Relaxed structures: YNiSn

One point defect at a time was put into YNiSn: Ni vacancy (next to 6 Sn and 3 Y); Sn-on-Ni antisite (next to 6 Sn and 3 Y). The perfect cell has 27 atoms. Its lattice was held, and the atoms relaxed.

YNiSn (P31m), relaxed in r2SCAN+rVV10:
{"group": "P31m", "cell": {"a": 7.224, "c": 3.902}, "sites": [["Ni", "1a", 0, 0, 0.9997], ["Ni", "2b", "1/3", "2/3", 0.5003], ["Sn", "3c", 0, 0.7443, 0.4998], ["Y", "3c", 0, 0.4079, 0.0001]]}

A neutral Ni vacancy (next to 6 Sn and 3 Y) in YNiSn (P31m), 27-atom cell, relaxed in r2SCAN:
{"group": "R3m", "cell": {"a": 12.56, "c": 11.754}, "sites": [["Ni", "3a", 0, 0, 0.6653], ["Ni", "3a", 0, 0, 0.9985], ["Ni", "18c", 0.0004, 0.3347, 0.5], ["Sn", "9b", 0.171, 0.0855, 0.832], ["Sn", "9b", 0.1713, 0.0856, 0.1639], ["Sn", "9b", 0.1762, 0.0881, 0.5045], ["Y", "9b", 0.0595, 0.5297, 0.6658], ["Y", "9b", 0.0627, 0.5314, 0.3315], ["Y", "9b", 0.0696, 0.5348, 0.0033]]}

A neutral Ni vacancy (next to 6 Sn and 3 Y) in YNiSn (P31m), 27-atom cell, relaxed in PBEsol:
{"group": "R3m", "cell": {"a": 12.458, "c": 11.622}, "sites": [["Ni", "3a", 0, 0, 0.6653], ["Ni", "3a", 0, 0, 0.9995], ["Ni", "18c", 0.0005, 0.3345, 0.4999], ["Sn", "9b", 0.1708, 0.0854, 0.8326], ["Sn", "9b", 0.1709, 0.0854, 0.1656], ["Sn", "9b", 0.1739, 0.0869, 0.5021], ["Y", "9b", 0.0595, 0.5298, 0.6664], ["Y", "9b", 0.0623, 0.5311, 0.3317], ["Y", "9b", 0.0663, 0.5332, 0.0023]]}

A neutral Ni vacancy (next to 6 Sn and 3 Y) in YNiSn (P31m), 27-atom cell, relaxed in r2SCAN+rVV10:
{"group": "R3m", "cell": {"a": 12.513, "c": 11.706}, "sites": [["Ni", "3a", 0, 0, 0.6655], ["Ni", "3a", 0, 0, 0.9986], ["Ni", "18c", 0.0004, 0.3346, 0.5], ["Sn", "9b", 0.1709, 0.0854, 0.8322], ["Sn", "9b", 0.1709, 0.0855, 0.1644], ["Sn", "9b", 0.1753, 0.0877, 0.5039], ["Y", "9b", 0.0595, 0.5297, 0.666], ["Y", "9b", 0.0625, 0.5312, 0.3316], ["Y", "9b", 0.0688, 0.5344, 0.0029]]}

A neutral Sn-on-Ni antisite (next to 6 Sn and 3 Y) in YNiSn (P31m), 27-atom cell, relaxed in r2SCAN:
{"group": "R3m", "cell": {"a": 12.56, "c": 11.754}, "sites": [["Ni", "3a", 0, 0, 0.0022], ["Ni", "3a", 0, 0, 0.664], ["Ni", "18c", 0.0003, 0.3336, 0.8332], ["Sn", "3a", 0, 0, 0.3304], ["Sn", "9b", 0.1701, 0.085, 0.8354], ["Sn", "9b", 0.1844, 0.0922, 0.1516], ["Sn", "9b", 0.1846, 0.0923, 0.5117], ["Y", "9b", 0.0616, 0.5308, 0.0077], ["Y", "9b", 0.064, 0.532, 0.6653], ["Y", "9b", 0.0698, 0.5349, 0.3295]]}

A neutral Sn-on-Ni antisite (next to 6 Sn and 3 Y) in YNiSn (P31m), 27-atom cell, relaxed in PBEsol:
{"group": "R3m", "cell": {"a": 12.458, "c": 11.622}, "sites": [["Ni", "3a", 0, 0, 0.0019], ["Ni", "3a", 0, 0, 0.6645], ["Ni", "18c", 0.0001, 0.3336, 0.4999], ["Sn", "3a", 0, 0, 0.3305], ["Sn", "9b", 0.1704, 0.0852, 0.8356], ["Sn", "9b", 0.1837, 0.0919, 0.1511], ["Sn", "9b", 0.184, 0.092, 0.5122], ["Y", "9b", 0.0617, 0.5308, 0.0074], ["Y", "9b", 0.0628, 0.5314, 0.6653], ["Y", "9b", 0.0695, 0.5348, 0.3297]]}

A neutral Sn-on-Ni antisite (next to 6 Sn and 3 Y) in YNiSn (P31m), 27-atom cell, relaxed in r2SCAN+rVV10:
{"group": "R3m", "cell": {"a": 12.513, "c": 11.706}, "sites": [["Ni", "3a", 0, 0, 0.0021], ["Ni", "3a", 0, 0, 0.6641], ["Ni", "18c", 0.0003, 0.3335, 0.8333], ["Sn", "3a", 0, 0, 0.3305], ["Sn", "9b", 0.17, 0.085, 0.8354], ["Sn", "9b", 0.184, 0.092, 0.1516], ["Sn", "9b", 0.1844, 0.0922, 0.5118], ["Y", "9b", 0.0616, 0.5308, 0.0075], ["Y", "9b", 0.0636, 0.5318, 0.6653], ["Y", "9b", 0.0695, 0.5348, 0.3296]]}
